Relaxed structures from a DFT study of SiH4 adsorbed on Mo(110), with half a layer of O in threefold hollows (2×1)

They can include metastable forms and reference structures, such as a clean host or a free molecule. Learned potentials proposed many of the starting structures, and made any amorphous part.

A slab (H4Mo64O8Si), relaxed in RPBE with the first 32 atoms held:
77
Lattice="10.9969 0 0 -3.6656 10.3679 0 0 0 25.2425" pbc="T T F"
Mo 0.917 1.297 5.048
Mo 3.665 1.297 5.048
Mo 6.415 1.297 5.048
Mo 9.164 1.297 5.048
Mo 0 3.888 5.048
Mo 2.749 3.888 5.048
Mo 5.499 3.888 5.048
Mo 8.247 3.888 5.048
Mo -0.917 6.48 5.048
Mo 1.833 6.48 5.048
Mo 4.582 6.48 5.048
Mo 7.331 6.48 5.048
Mo -1.833 9.072 5.048
Mo 0.917 9.072 5.048
Mo 3.665 9.072 5.048
Mo 6.415 9.072 5.048
Mo 0 0 7.293
Mo 2.749 0 7.293
Mo 5.499 0 7.293
Mo 8.247 0 7.293
Mo -0.917 2.592 7.293
Mo 1.833 2.592 7.293
Mo 4.582 2.592 7.293
Mo 7.331 2.592 7.293
Mo -1.833 5.184 7.293
Mo 0.917 5.184 7.293
Mo 3.665 5.184 7.293
Mo 6.415 5.184 7.293
Mo -2.749 7.776 7.293
Mo 0 7.776 7.293
Mo 2.749 7.776 7.293
Mo 5.499 7.776 7.293
Mo 3.641 1.313 9.524
Mo 9.14 1.313 9.513
Mo 2.734 3.905 9.529
Mo 8.228 3.91 9.529
Mo 1.813 6.495 9.504
Mo 7.308 6.498 9.529
Mo 0.902 9.087 9.523
Mo 6.403 9.095 9.528
Mo 0.914 1.305 9.576
Mo 6.407 1.304 9.573
Mo -0.004 3.893 9.577
Mo 5.494 3.901 9.583
Mo -0.921 6.488 9.573
Mo 4.58 6.484 9.569
Mo -1.835 9.075 9.582
Mo 3.66 9.079 9.568
Mo 5.374 0.096 11.738
Mo 10.869 0.129 11.738
Mo 4.47 2.668 11.741
Mo 9.975 2.66 11.741
Mo 3.533 5.315 11.704
Mo 9.038 5.298 11.745
Mo 2.66 7.856 11.73
Mo 1.835 2.538 11.81
Mo 7.337 2.572 11.799
Mo 0.949 5.145 11.803
Mo 6.425 5.159 11.826
Mo 0.011 7.745 11.79
Mo 5.467 7.741 11.801
Mo 8.153 7.831 11.763
Mo -0.904 10.328 11.805
Mo 4.571 10.35 11.788
O 6.827 0.93 12.934
O 0.397 3.499 12.939
O 5.904 3.498 12.945
O -0.483 6.082 12.936
H 6.881 8.702 12.852
O 1.359 0.909 12.963
O -1.379 8.674 12.951
O 4.076 8.712 12.952
O 5.056 6.043 13.25
Si 5.038 6.05 14.959
H 4.777 4.664 15.438
H 6.37 6.539 15.423
H 3.95 6.964 15.404
